Relaxed point defects in Ga2Si2O7 (P21/c)

Each is one defect in a periodic cell, named by the atoms that it adds and removes. Nearby atoms may have rearranged, and its site needn't be the most stable one. Unless it was free, the lattice is the bulk crystal's, which may come from another functional.

Ga in place of one O atom (Ga17O55Si16, charge +4, atomic moments summing to 0.7 μB), loosely relaxed in r2SCAN:
88
Lattice="-8.2912 0 -5.4146 1.1884 -9.4138 -5.3958 -1.1884 -9.4138 5.3958" pbc="T T T"
O -6.961 -7.588 -9.157
Ga -6.217 -7.791 -7.299
O -3.608 -11.356 -7.142
O -6.43 -9.606 -7.126
O -7.6 -6.781 -6.457
O -7.52 -16.127 -6.436
Ga -4.917 -12.384 -6.34
Si -7.461 -10.446 -6.258
Si -2.613 -10.356 -6.325
O -4.66 -4.818 -6.19
O -3.492 -9.266 -5.594
O -6.553 -11.721 -5.513
O -5.426 -7.465 -5.49
O -1.743 -11.278 -5.288
Ga -7.534 -13.357 -5.163
O -8.258 -9.589 -5.168
O -7.009 -4.565 -4.768
Ga -6.773 -6.38 -4.681
Ga -2.086 -6.431 -4.651
Ga -6.777 -16.056 -4.595
Si 0.244 -8.529 -4.551
Si -4.46 -8.45 -4.597
O -4.298 -12.106 -4.425
O -4.181 -2.704 -4.342
O -3.428 -7.478 -3.764
O -8.151 -7.386 -3.757
Si -3.284 -13.154 -3.66
O -5.411 -9.408 -3.734
Si -7.895 -3.72 -3.732
Si -3.155 -3.766 -3.603
O -5.357 -18.655 -3.5
O -0.641 -9.352 -3.512
Ga -5.59 -1.637 -3.548
Ga -5.575 -11.155 -3.377
Ga -0.942 -11.132 -3.4
O -4.221 -14.207 -2.924
O -6.12 -15.998 -2.761
Si -8.583 -12.531 -2.816
O -5.998 -6.6 -2.793
O -1.315 -6.63 -2.773
O -6.936 -2.748 -2.804
O -1.316 -15.789 -2.749
O -6.969 -12.306 -2.668
O -8.603 -4.745 -2.702
O -4.083 -4.747 -2.746
O -2.296 -12.346 -2.61
O 0.488 -4.618 -2.472
O -2.233 -2.897 -2.496
Ga -2.565 -17.084 -1.973
Ga -2.645 -7.772 -1.975
Ga -7.303 -7.688 -1.99
Si -5.047 -15.099 -1.863
Si -0.148 -15.078 -1.89
O -2.925 -9.581 -1.946
O -7.485 -9.477 -1.87
Si -5.026 -5.682 -1.842
Si -0.385 -5.773 -1.73
O -4.824 -11.438 -1.632
O -0.29 -11.375 -1.591
O -3.952 -16.067 -1.117
O -3.984 -6.682 -1.056
Si -3.832 -10.353 -0.883
Si -8.464 -10.324 -0.946
O -5.97 -4.78 -0.872
O -0.756 -14.048 -0.738
Ga -6.162 -12.466 -0.696
Ga -1.724 -12.375 -0.687
O -1.368 -5.101 -0.641
Ga -2.063 -3.456 -0.407
O -1.895 -16.953 -0.082
O -1.899 -7.669 -0.059
O -6.556 -7.474 -0.061
O -7.542 -11.315 -0.008
O -4.766 -9.409 -0.019
O -2.87 -11.174 0.215
Ga -3.141 -6.387 0.671
O -3.475 -4.491 0.664
O -3.362 -13.978 0.772
Si -5.597 -8.406 0.897
O -0.62 -12.297 1.031
Si -0.879 -8.468 0.957
O -0.85 -2.849 1.028
O -4.493 -7.441 1.638
O -1.81 -9.119 2.108
Ga -2.725 -10.657 2.278
O -3.967 -9.606 3.409
O -1.062 -11.391 3.491
O -1.277 -9.501 5.267

Ga in place of one O atom (Ga17O55Si16, charge -2, atomic moments summing to 0.8 μB), loosely relaxed in r2SCAN:
88
Lattice="-8.2912 0 -5.4146 1.1884 -9.4138 -5.3958 -1.1884 -9.4138 5.3958" pbc="T T T"
O -6.921 -7.75 -9.065
O -4.329 -9.277 -8.878
O -5.81 -12.148 -8.107
Ga -6.12 -7.719 -7.3
O -6.398 -9.528 -7.146
O -3.748 -11.463 -7.045
O -7.529 -6.621 -6.47
O -7.889 -16.184 -6.39
Si -2.698 -10.416 -6.372
Si -7.389 -10.404 -6.262
O -4.704 -4.88 -6.166
Ga -5.083 -12.458 -6.144
O -1.611 -11.261 -5.481
O -5.396 -7.497 -5.481
O -3.547 -9.471 -5.382
O -6.46 -11.409 -5.338
O -8.289 -9.545 -5.274
O -0.852 -7.751 -4.824
Ga -6.908 -15.994 -4.695
O -7.199 -14.197 -4.713
O -2.437 -13.917 -4.745
Ga -6.75 -6.342 -4.687
Ga -2.094 -6.384 -4.605
O -6.97 -4.526 -4.641
Si -4.428 -8.44 -4.535
O -4.312 -2.742 -4.37
O -4.366 -12.111 -4.326
O -8.066 -7.487 -3.812
Si -8.008 -13.281 -3.69
Si -0.106 -8.598 -3.652
O -3.417 -7.459 -3.738
Si -3.233 -13.076 -3.636
Ga -0.723 -10.94 -3.59
O -5.462 -9.27 -3.603
Si -7.925 -3.728 -3.623
Si -3.231 -3.75 -3.645
Ga -5.639 -1.674 -3.478
Ga -5.832 -11.114 -3.412
O -5.898 -6.539 -2.935
O -2.189 -12.113 -2.794
O -6.015 -15.993 -2.731
O -4.051 -14.079 -2.662
O -6.927 -12.539 -2.713
O -1.546 -6.241 -2.663
O -4.082 -4.663 -2.663
O 0.508 -4.723 -2.734
O -2.203 -2.851 -2.731
O -8.646 -4.711 -2.582
O -7.496 -10.093 -2.424
Ga -6.84 -8.215 -2.348
O -0.791 -8.568 -2.215
O -3.208 -0.213 -2.164
Ga -2.566 -17.266 -2.076
Si -0.326 -15.008 -1.885
O -3.244 -9.47 -1.947
Ga -2.507 -7.779 -1.924
Si -4.961 -15.103 -1.811
Si -5.032 -5.668 -1.849
O -0.099 -11.366 -1.703
Si -0.362 -5.629 -1.748
O -4.98 -11.408 -1.635
O -3.895 -16.134 -1.073
Si -8.481 -10.396 -1.148
O -4.013 -6.692 -1.068
O -1.303 -14.143 -0.95
Ga -1.518 -12.348 -0.908
Si -3.954 -10.378 -0.875
O -6.02 -4.83 -0.902
Ga -6.298 -12.518 -0.769
Ga -1.51 -3.026 -0.79
O -1.143 -4.792 -0.625
O -7.578 -11.252 -0.044
O -2.837 -11.269 -0.028
O -1.92 -7.552 -0.012
O -6.65 -7.494 0.032
O -4.835 -9.505 0.14
O -3.56 -13.993 0.687
Ga -3.257 -6.312 0.684
Si -0.895 -8.453 0.887
O -0.719 -12.205 0.975
Si -5.707 -8.429 0.968
O -0.728 -2.8 1.017
O -4.581 -7.423 1.633
Ga -2.049 -11.174 1.862
O -1.802 -9.343 1.898
O -2.39 -6.33 2.369
O -1.325 -11.465 3.7
Ga -1.714 -8.482 4.312

Ga in place of one O atom (Ga17O55Si16, charge -4, atomic moments summing to 0.7 μB), loosely relaxed in r2SCAN:
88
Lattice="-8.2912 0 -5.4146 1.1884 -9.4138 -5.3958 -1.1884 -9.4138 5.3958" pbc="T T T"
O -6.907 -7.616 -9.024
O -5.836 -12.111 -8.157
O -7.453 -14.104 -7.926
Ga -6.196 -7.692 -7.26
O -6.4 -9.524 -7.169
O -3.791 -11.42 -7.098
O -7.826 -16.224 -6.369
Si -2.712 -10.414 -6.413
O -7.57 -6.6 -6.413
Si -7.413 -10.399 -6.301
Ga -5.095 -12.42 -6.18
O -4.665 -4.901 -6.064
O -1.689 -11.325 -5.529
O -6.484 -11.414 -5.384
O -3.526 -9.428 -5.435
O -5.438 -7.512 -5.442
O -7.246 -14.206 -4.759
O -0.866 -7.504 -4.817
Ga -6.881 -15.982 -4.659
O -2.469 -13.963 -4.698
Ga -6.787 -6.373 -4.597
Ga -2.174 -6.308 -4.582
O -7.018 -4.542 -4.612
Si -4.435 -8.46 -4.533
O -4.324 -2.717 -4.371
O -4.39 -12.127 -4.342
Si -0.065 -8.53 -3.844
O -8.089 -7.506 -3.78
Si -8.004 -13.322 -3.675
O -3.44 -7.461 -3.727
Si -3.287 -13.109 -3.622
Ga -0.869 -10.882 -3.574
O -5.386 -9.348 -3.613
Si -7.977 -3.716 -3.619
Si -3.242 -3.707 -3.632
Ga -5.679 -1.646 -3.556
O -5.518 -18.672 -3.548
Ga -5.901 -11.141 -3.436
O -5.916 -6.533 -2.886
O -7.585 -10.433 -2.808
O -6.047 -15.986 -2.655
O -4.126 -14.094 -2.657
O -6.815 -12.747 -2.716
O -2.26 -12.176 -2.746
O -4.085 -4.661 -2.684
O 0.49 -4.73 -2.708
O -2.214 -2.824 -2.725
O -1.612 -6.178 -2.602
O -0.714 -8.514 -2.355
O -3.196 -0.22 -2.19
Ga -6.855 -8.258 -2.116
Ga -2.43 -17.322 -1.995
O -3.163 -9.484 -1.919
Ga -2.449 -7.788 -1.95
Si -4.977 -15.127 -1.762
Si -0.285 -15.059 -1.846
Si -5.025 -5.665 -1.838
O -0.137 -11.377 -1.702
Si -0.394 -5.612 -1.708
O -4.978 -11.391 -1.64
Si -8.339 -10.377 -1.368
O -3.898 -16.133 -1.052
O -3.998 -6.679 -1.056
O -1.305 -14.192 -0.953
Ga -1.532 -12.397 -0.902
Si -3.937 -10.377 -0.876
O -6.003 -4.778 -0.925
Ga -6.26 -12.546 -0.799
Ga -1.479 -2.971 -0.768
O -1.148 -4.746 -0.59
O -7.514 -11.237 -0.174
O -2.847 -11.301 -0.028
O -1.888 -7.532 -0.04
O -4.792 -9.468 0.135
O -0.023 -9.504 0.06
O -6.503 -7.296 0.174
O -3.552 -13.922 0.693
Ga -3.231 -6.34 0.711
Si -0.894 -8.452 0.888
O -0.724 -12.256 0.978
Si -5.642 -8.389 0.995
O -0.783 -2.775 1.051
O -4.482 -7.46 1.704
O -1.86 -9.357 1.813
Ga -2.021 -11.185 1.867
O -2.31 -6.366 2.374
O -1.329 -11.449 3.693
Ga -1.611 -8.626 4.488

Ga in place of one Si atom (Ga17O56Si15, charge -1), loosely relaxed in r2SCAN:
88
Lattice="-8.2912 0 -5.4146 1.1884 -9.4138 -5.3958 -1.1884 -9.4138 5.3958" pbc="T T T"
O -6.96 -7.467 -9.172
O -5.831 -12.253 -8.072
O -6.473 -9.509 -7.321
Ga -6.234 -7.706 -7.348
O -3.722 -11.422 -7.055
O -7.597 -16.119 -6.461
O -7.578 -6.66 -6.465
Si -7.399 -10.361 -6.325
Si -2.669 -10.409 -6.31
O -4.793 -4.806 -6.196
Ga -5.131 -12.48 -6.132
O -6.404 -11.275 -5.378
O -1.657 -11.343 -5.395
O -3.573 -9.444 -5.399
O -5.486 -7.547 -5.442
O -6.396 -1.886 -5.359
O -6.755 -14.021 -4.774
Ga -6.824 -6.425 -4.656
Ga -6.786 -15.815 -4.649
O -2.332 -14.04 -4.587
Ga -2.069 -6.425 -4.598
O -7.047 -4.62 -4.61
Si -4.488 -8.472 -4.509
Si 0.273 -8.465 -4.518
O -4.296 -12.168 -4.362
O -4.297 -2.762 -4.374
Ga -7.927 -13.161 -3.729
O -3.451 -7.461 -3.746
O -8.181 -7.442 -3.749
Si -3.209 -3.76 -3.654
Si -3.246 -13.172 -3.6
Si -7.986 -3.769 -3.634
O -5.382 -18.761 -3.507
Ga -5.647 -11.119 -3.455
Ga -0.894 -11.135 -3.509
O -5.381 -9.32 -3.493
O -0.655 -9.333 -3.547
Ga -5.657 -1.738 -3.461
O 0.385 -4.817 -2.907
O -6.055 -6.618 -2.763
O -4.067 -4.797 -2.778
O -6.065 -16.02 -2.722
O -1.36 -16.005 -2.701
O -4.127 -14.142 -2.675
O -2.24 -12.229 -2.69
O -1.363 -6.682 -2.707
O -2.247 -2.819 -2.701
O -6.95 -12.119 -2.583
Ga -2.686 -17.135 -1.911
O -7.657 -9.5 -1.91
O -2.88 -9.534 -1.876
Ga -7.406 -7.705 -1.938
Ga -2.687 -7.739 -1.914
Si -5.024 -5.693 -1.863
O -2.941 -0.111 -1.889
Si -5.074 -15.087 -1.788
Si -0.335 -15.08 -1.791
Si -0.363 -5.687 -1.84
O -4.816 -11.407 -1.677
O -0.126 -11.369 -1.71
O -4.05 -16.119 -1.02
O -4.04 -6.718 -1.045
Si -8.56 -10.392 -0.936
Si -3.834 -10.374 -0.905
O -5.874 -4.803 -0.878
O -1.185 -14.175 -0.79
Ga -6.235 -12.403 -0.81
Ga -1.506 -12.373 -0.782
O -1.257 -4.83 -0.812
Ga -1.492 -3.024 -0.817
O -0.02 -9.354 -0.052
O -1.913 -16.925 -0.032
O -2.912 -11.327 0.042
O -4.771 -9.401 -0.044
O -6.662 -7.541 -0.041
O -1.936 -7.51 -0.008
O -3.483 -14.03 0.743
Ga -3.286 -6.423 0.78
O -0.733 -11.944 0.904
Si -5.679 -8.473 0.892
Si -0.938 -8.451 0.904
O -0.726 -2.757 1.003
O -4.636 -7.464 1.664
Ga -2.071 -11.125 1.9
O -1.854 -9.307 1.895
O -0.615 -4.748 2.653
O -1.314 -11.405 3.715
O -1.213 -9.431 5.359

Si in place of one O atom (Ga16O55Si17, charge +2), loosely relaxed in r2SCAN:
88
Lattice="-8.2912 0 -5.4146 1.1884 -9.4138 -5.3958 -1.1884 -9.4138 5.3958" pbc="T T T"
O -6.933 -7.653 -8.996
O -5.861 -12.162 -8.081
O -6.388 -9.56 -7.244
O -1.806 -9.372 -7.24
O -3.783 -11.162 -7.128
Ga -6.336 -7.749 -7.075
O -7.411 -15.591 -6.476
O -7.608 -6.574 -6.367
Si -7.435 -10.367 -6.337
Si -2.696 -10.264 -6.273
Ga -5.058 -12.183 -6.221
O -5.108 -14.179 -6.145
O -4.787 -4.793 -6.067
O -1.763 -11.311 -5.418
Si -6.563 -14.752 -5.318
O -6.481 -11.28 -5.329
O -3.64 -9.413 -5.278
O -5.542 -7.493 -5.285
O -2.451 -14.007 -4.615
Ga -6.856 -6.271 -4.584
O -7.096 -4.484 -4.628
Si 0.32 -8.474 -4.547
Ga -1.99 -6.385 -4.537
O -4.372 -12.119 -4.386
Si -4.472 -8.363 -4.413
O -2.446 -4.642 -4.338
O -4.375 -2.69 -4.328
Ga -6.377 -16.686 -4.153
Si -7.896 -13.261 -3.807
O -5.451 -18.534 -3.733
O -0.659 -9.363 -3.663
O -8.085 -7.506 -3.701
O -3.417 -7.385 -3.665
Si -8.052 -3.614 -3.692
Si -3.343 -13.148 -3.598
Ga -0.996 -11.123 -3.552
Si -3.351 -3.66 -3.481
Ga -5.741 -1.582 -3.536
Ga -5.759 -11.088 -3.419
O -5.435 -9.203 -3.373
O -8.795 -14.298 -2.953
O 0.364 -13.961 -2.908
O -6.893 -12.467 -2.765
O -6.016 -6.467 -2.781
O -4.302 -14.119 -2.728
O -2.329 -12.199 -2.708
O -1.252 -6.674 -2.703
O -2.33 -2.648 -2.681
O -6.04 -16.191 -2.355
O -4.335 -4.385 -2.392
Ga -6.822 -8.184 -2.326
O -7.616 -9.828 -2.202
Ga -2.637 -17.027 -1.874
Si -0.369 -14.966 -1.899
O -2.92 -9.498 -1.901
Ga -2.633 -7.687 -1.872
Si -0.293 -5.623 -1.872
Si -5.069 -15.068 -1.661
O -0.149 -11.368 -1.735
Si -5.122 -5.609 -1.736
O -4.946 -11.315 -1.645
Si -8.582 -10.387 -1.044
O -4.028 -6.59 -1.025
O -1.234 -4.701 -0.973
O -3.915 -15.977 -0.945
O -1.341 -14.203 -0.88
Ga -1.456 -12.415 -0.854
Si -3.739 -10.462 -0.919
Ga -1.558 -2.921 -0.852
Ga -6.27 -12.422 -0.744
O -6.313 -7.94 -0.507
O -9.365 -9.236 -0.227
O -0.045 -9.324 -0.111
O -1.801 -16.834 -0.009
O -2.801 -11.463 -0.039
O -7.609 -11.248 -0.019
O -1.901 -7.453 0.011
O -4.368 -9.618 0.29
Si -5.415 -8.539 0.724
Ga -3.243 -6.364 0.787
Si -0.914 -8.436 0.917
O -0.74 -2.577 0.924
O -0.662 -12.183 0.967
O -4.654 -7.38 1.6
Ga -2.068 -11.164 1.842
O -1.822 -9.36 1.845
O -2.459 -6.628 2.654
O -1.338 -11.413 3.668

Si in place of one O atom (Ga16O55Si17, charge +4), loosely relaxed in r2SCAN:
88
Lattice="-8.2912 0 -5.4146 1.1884 -9.4138 -5.3958 -1.1884 -9.4138 5.3958" pbc="T T T"
O -6.951 -7.434 -9.121
Ga -6.081 -7.747 -7.296
O -6.409 -9.524 -7.223
O -3.657 -11.323 -7.045
O -7.552 -16.017 -6.394
O -7.48 -6.745 -6.41
Si -7.355 -10.39 -6.273
Ga -5.044 -12.422 -6.217
Si -2.602 -10.365 -6.243
O -4.828 -14.228 -6.14
O -6.394 -11.373 -5.352
O -3.423 -9.265 -5.436
O -5.385 -7.482 -5.406
O -1.686 -11.325 -5.298
O -8.313 -9.524 -5.306
O -0.878 -7.271 -5.288
Ga -2.355 -6.273 -4.753
Ga -6.791 -15.799 -4.627
Ga -6.777 -6.459 -4.587
O -7.019 -4.658 -4.636
Si -4.421 -8.43 -4.479
O -2.375 -4.515 -4.508
O -6.964 -13.981 -4.367
O -4.231 -12.121 -4.415
O -4.19 -2.655 -4.202
Si -0.182 -7.885 -3.952
Si -3.164 -13.113 -3.68
O -8.187 -7.464 -3.696
O -3.432 -7.37 -3.665
Si -7.925 -3.778 -3.658
Si -8.057 -13.164 -3.578
Ga -5.577 -11.118 -3.555
O -0.556 -9.362 -3.647
O -5.32 -18.701 -3.481
Ga -0.802 -11.127 -3.48
O -5.325 -9.333 -3.526
Si -3.249 -3.736 -3.414
Ga -5.661 -1.636 -3.436
O -4.031 -14.2 -2.885
O -6.011 -16.07 -2.817
O -1.051 -6.905 -2.75
O -1.301 -15.946 -2.729
O -2.196 -12.221 -2.705
O -7.277 -11.94 -2.653
O -6.045 -6.618 -2.702
O -8.833 -4.694 -2.709
O -6.961 -2.794 -2.734
O -4.183 -4.698 -2.586
O 0.508 -4.628 -2.578
O -2.204 -2.879 -2.474
Si -5.065 -15.04 -1.995
O -2.894 -9.536 -1.974
Ga -2.689 -16.963 -1.899
O -7.646 -9.441 -1.897
Ga -2.695 -7.739 -1.868
Ga -7.389 -7.641 -1.86
Si -0.29 -15.024 -1.778
Si -0.238 -5.778 -1.75
O -2.648 -0.104 -1.765
O -4.863 -11.435 -1.72
O -0.095 -11.364 -1.685
Si -5.104 -5.694 -1.724
Si -8.003 -10.912 -1.504
O -4.105 -16.037 -1.115
O -5.982 -14.167 -1.028
Si -3.835 -10.357 -0.979
O -4.011 -6.681 -0.981
Ga -1.48 -12.398 -0.865
O -1.388 -5.136 -0.855
O -1.222 -14.181 -0.794
Ga -5.919 -12.473 -0.538
Ga -1.941 -3.459 -0.453
O -7.431 -11.436 -0.094
O -4.763 -9.423 -0.069
O -2.856 -11.302 -0.023
O -1.95 -7.665 0.018
O -6.62 -7.492 -0.03
O -3.359 -4.509 0.681
Ga -3.193 -6.403 0.777
Si -0.891 -8.491 0.947
Si -5.628 -8.442 0.872
O -0.79 -12.211 1
O -0.743 -2.844 0.952
O -4.543 -7.481 1.666
Ga -2.207 -11.318 1.789
O -1.83 -9.414 2.014
O -1.362 -11.056 3.753
Si -1.953 -9.383 3.822

Si in place of one O atom (Ga16O55Si17, charge +6), loosely relaxed in r2SCAN:
88
Lattice="-8.2912 0 -5.4146 1.1884 -9.4138 -5.3958 -1.1884 -9.4138 5.3958" pbc="T T T"
O -6.967 -7.489 -9.171
O -7.701 -14.162 -8.053
O -5.798 -12.249 -8.041
O -7.642 -4.62 -7.958
O -6.354 -9.601 -7.36
Ga -6.158 -7.789 -7.331
O -3.68 -11.395 -6.993
O -7.639 -16.252 -6.504
Si -7.304 -10.459 -6.395
O -7.564 -6.751 -6.386
O -4.897 -4.833 -6.285
Ga -5.023 -12.458 -6.153
Si -2.63 -10.422 -6.194
O -8.238 -9.45 -5.529
O -5.479 -7.594 -5.407
O -1.657 -11.385 -5.286
O -6.355 -11.316 -5.343
O -0.872 -7.385 -5.318
O -3.566 -9.486 -5.25
Ga -2.283 -6.223 -4.819
Ga -6.802 -15.819 -4.647
O -7.142 -13.989 -4.569
Ga -6.739 -6.406 -4.61
O -7.057 -4.641 -4.565
Si -4.451 -8.434 -4.455
O -2.18 -14.095 -4.39
O -4.233 -12.184 -4.368
O -4.266 -2.623 -4.23
Si -0.224 -7.906 -3.917
O -8.289 -7.46 -3.772
O -3.434 -7.341 -3.749
Si -8.109 -13.107 -3.647
Ga -5.565 -11.155 -3.551
Si -7.975 -3.778 -3.574
Si -3.196 -13.172 -3.547
Ga -0.871 -11.145 -3.477
O -0.659 -9.331 -3.45
Si -3.263 -3.682 -3.478
O -5.286 -18.732 -3.435
O -5.431 -9.248 -3.337
Ga -5.693 -1.654 -3.324
O -6.076 -16.062 -2.814
O -1.064 -6.785 -2.807
O -4.197 -14.11 -2.722
O -7.32 -11.806 -2.739
O -6.034 -6.688 -2.728
O -4.193 -4.692 -2.677
O -2.288 -12.165 -2.605
O -2.262 -2.788 -2.558
O -3.023 -9.482 -2.02
Ga -2.674 -7.702 -2.017
Si -5.153 -15.071 -1.904
Ga -2.77 -17.174 -1.848
O -7.949 -9.202 -1.805
Ga -6.151 -8.299 -1.751
Si -5.124 -5.638 -1.808
O -2.859 -0.142 -1.778
Si -0.36 -15.022 -1.713
O -0.099 -11.463 -1.675
O -4.903 -11.449 -1.699
Si -0.246 -5.68 -1.742
Si -8.15 -10.881 -1.526
O -4.139 -16.107 -1.119
O -4.082 -6.717 -1.096
Si -3.883 -10.346 -1.001
O -1.363 -4.908 -0.903
O -1.401 -14.221 -0.844
Ga -1.565 -12.361 -0.789
O -6.028 -4.851 -0.762
Ga -1.504 -3.064 -0.711
Ga -6.022 -12.501 -0.537
O -5.043 -9.283 -0.377
O -7.425 -11.29 -0.167
O -1.979 -7.585 -0.159
O -6.603 -7.486 0.002
O -2.904 -11.068 0.092
Si -0.879 -8.455 0.624
Ga -3.307 -6.423 0.625
O -3.586 -13.876 0.804
O -0.924 -12.163 1.027
Si -5.657 -8.433 0.954
O -0.692 -2.774 1.027
O -4.452 -7.566 1.642
Ga -2.236 -11.068 1.958
O -1.598 -9.191 1.973
O -2.272 -6.942 2.844
Si -0.795 -7.987 3.048
O -1.407 -11.228 3.747

Si in place of one O atom (Ga16O55Si17, charge -2), loosely relaxed in r2SCAN:
88
Lattice="-8.2912 0 -5.4146 1.1884 -9.4138 -5.3958 -1.1884 -9.4138 5.3958" pbc="T T T"
O -7.07 -9.465 -10.742
O -6.95 -7.466 -9.119
O -6.551 -9.478 -7.354
Ga -6.204 -7.701 -7.302
O -3.779 -11.404 -7.016
O -7.71 -16.399 -6.562
O -7.545 -6.642 -6.436
Si -2.711 -10.389 -6.294
Si -7.431 -10.293 -6.288
O -4.711 -4.802 -6.2
Ga -5.195 -12.535 -6.066
Si -7.06 -13.842 -5.457
O -1.694 -11.295 -5.357
O -3.591 -9.398 -5.388
O -0.701 -7.556 -5.394
O -5.466 -7.529 -5.37
O -6.399 -1.931 -5.385
O -6.379 -10.909 -5.23
O -7.034 -4.595 -4.693
Ga -6.721 -15.899 -4.633
Ga -6.798 -6.4 -4.6
Ga -2.009 -6.393 -4.642
O -2.19 -13.959 -4.486
Si 0.302 -8.475 -4.463
Si -4.443 -8.432 -4.441
O -4.286 -2.764 -4.374
O -4.276 -12.075 -4.317
O -8.071 -7.55 -3.787
O -3.355 -7.431 -3.735
Si -8 -3.8 -3.674
Si -3.227 -13.114 -3.593
Si -8.018 -13.037 -3.648
Si -3.217 -3.769 -3.642
O -5.355 -18.801 -3.499
O -0.645 -9.333 -3.491
Ga -0.901 -11.129 -3.427
Ga -5.654 -11.032 -3.45
Ga -5.661 -1.771 -3.442
O -5.278 -9.228 -3.334
O -4.097 -4.864 -2.891
O -4.174 -14.134 -2.776
O -6.005 -16.094 -2.657
O -8.832 -14.091 -2.72
O -1.244 -6.604 -2.732
O -6.099 -6.539 -2.674
O -7.016 -2.876 -2.738
O -6.988 -12.195 -2.646
O -2.292 -12.128 -2.643
O -2.335 -2.791 -2.646
Ga -2.589 -17.13 -1.924
O -7.668 -9.594 -1.944
O -2.848 -9.504 -1.853
Ga -7.407 -7.777 -1.943
Ga -2.572 -7.708 -1.908
O -2.957 -0.106 -1.877
Si -5.015 -15.095 -1.809
Si -4.947 -5.709 -1.825
Si -0.28 -5.632 -1.809
Si -0.252 -15.04 -1.701
O -4.881 -11.364 -1.661
O -0.096 -11.427 -1.613
O -1.564 -14.244 -1.065
O -3.951 -6.748 -1.054
O -3.965 -16.082 -1.029
Si -8.58 -10.408 -0.91
Si -3.803 -10.38 -0.916
O -1.243 -4.774 -0.867
Ga -6.238 -12.426 -0.794
Ga -1.564 -2.993 -0.75
Ga -1.503 -12.456 -0.714
O -5.467 -4.747 -0.715
O -0.224 -9.363 -0.148
O -6.633 -7.678 -0.081
O -2.882 -11.337 0.038
O -4.674 -9.446 0.042
O -1.882 -7.412 0.004
O -3.384 -13.991 0.822
Ga -3.244 -6.363 0.845
Si -5.634 -8.511 0.91
Si -0.961 -8.416 0.907
O -0.76 -2.745 1.03
O -0.858 -12.014 1.134
O -4.637 -7.445 1.662
O -1.902 -9.254 1.899
Ga -2.219 -11.041 1.97
O -0.64 -4.898 2.445
O -2.485 -6.632 2.668
O -1.398 -11.362 3.761

Si in place of one O atom (Ga16O55Si17, charge -4), loosely relaxed in r2SCAN:
88
Lattice="-8.2912 0 -5.4146 1.1884 -9.4138 -5.3958 -1.1884 -9.4138 5.3958" pbc="T T T"
O -6.856 -7.358 -8.992
O -5.896 -12.195 -8.094
Ga -6.155 -7.626 -7.252
O -6.364 -9.461 -7.214
O -3.816 -11.432 -7.104
O -7.441 -15.677 -6.493
Si -2.698 -10.441 -6.443
O -7.545 -6.608 -6.362
Si -7.351 -10.336 -6.314
O -4.659 -4.938 -6.176
Ga -5.103 -12.46 -6.124
O -1.728 -11.42 -5.578
O -3.481 -9.391 -5.506
O -6.43 -11.32 -5.355
O -8.22 -9.404 -5.351
O -5.435 -7.52 -5.374
O -0.753 -7.306 -4.97
Ga -6.787 -15.841 -4.652
O -6.994 -14.034 -4.61
O -2.374 -14.039 -4.642
Ga -2.164 -6.294 -4.576
Si -4.377 -8.48 -4.532
Ga -6.815 -6.474 -4.494
O -6.951 -4.649 -4.459
O -4.358 -12.171 -4.339
O -4.325 -2.756 -4.336
Si 0.092 -8.337 -3.991
O -8.239 -7.484 -3.701
O -3.383 -7.474 -3.726
Si -8.016 -3.688 -3.725
O -5.503 -18.771 -3.592
Si -7.981 -13.245 -3.641
Si -3.221 -13.121 -3.627
Ga -0.873 -10.733 -3.643
O -5.208 -9.384 -3.555
Si -3.315 -3.8 -3.588
Ga -5.733 -1.737 -3.53
Ga -5.854 -11.058 -3.377
O 0.378 -13.963 -2.916
O -2.218 -12.167 -2.76
O -4.247 -4.822 -2.785
O 0.574 -4.822 -2.777
O -5.914 -16.056 -2.708
O -4.049 -14.114 -2.658
O -6.125 -6.754 -2.66
O -2.273 -2.911 -2.689
O -6.932 -12.488 -2.641
O -1.631 -6.095 -2.562
O -0.628 -8.361 -2.515
O -7.367 -10.034 -2.382
O -3.103 -0.217 -2.165
Ga -2.394 -7.765 -1.964
Si -0.343 -14.944 -1.875
Ga -2.213 -17.413 -1.773
Si -4.885 -15.174 -1.794
O -2.983 -9.507 -1.849
Ga -7.693 -7.907 -1.807
Si -5.104 -5.795 -1.794
O -4.881 -11.441 -1.654
O -0.1 -11.288 -1.699
Si -0.333 -5.612 -1.71
Si -8.414 -10.648 -1.268
O -3.847 -16.179 -1.047
Ga -1.475 -12.327 -0.954
O -3.998 -6.733 -1.044
O -1.298 -14.124 -0.888
Si -3.875 -10.393 -0.899
O -5.974 -4.828 -0.853
Ga -6.153 -12.569 -0.782
Ga -1.462 -2.984 -0.795
O -0.999 -4.72 -0.563
O -7.529 -11.453 -0.109
O -2.845 -11.352 -0.019
O -4.812 -9.501 0.04
O -6.594 -7.489 0.011
O -1.903 -7.529 -0.004
O -3.614 -13.935 0.697
Ga -3.306 -6.441 0.781
Si -0.938 -8.495 0.897
O -0.603 -2.583 0.88
O -0.679 -12.214 0.955
Si -5.656 -8.47 0.951
O -4.559 -7.519 1.687
Ga -2.1 -11.274 1.818
O -1.87 -9.454 1.776
O -2.468 -6.546 2.632
O -1.209 -11.734 3.497
Si -1.373 -8.939 4.729
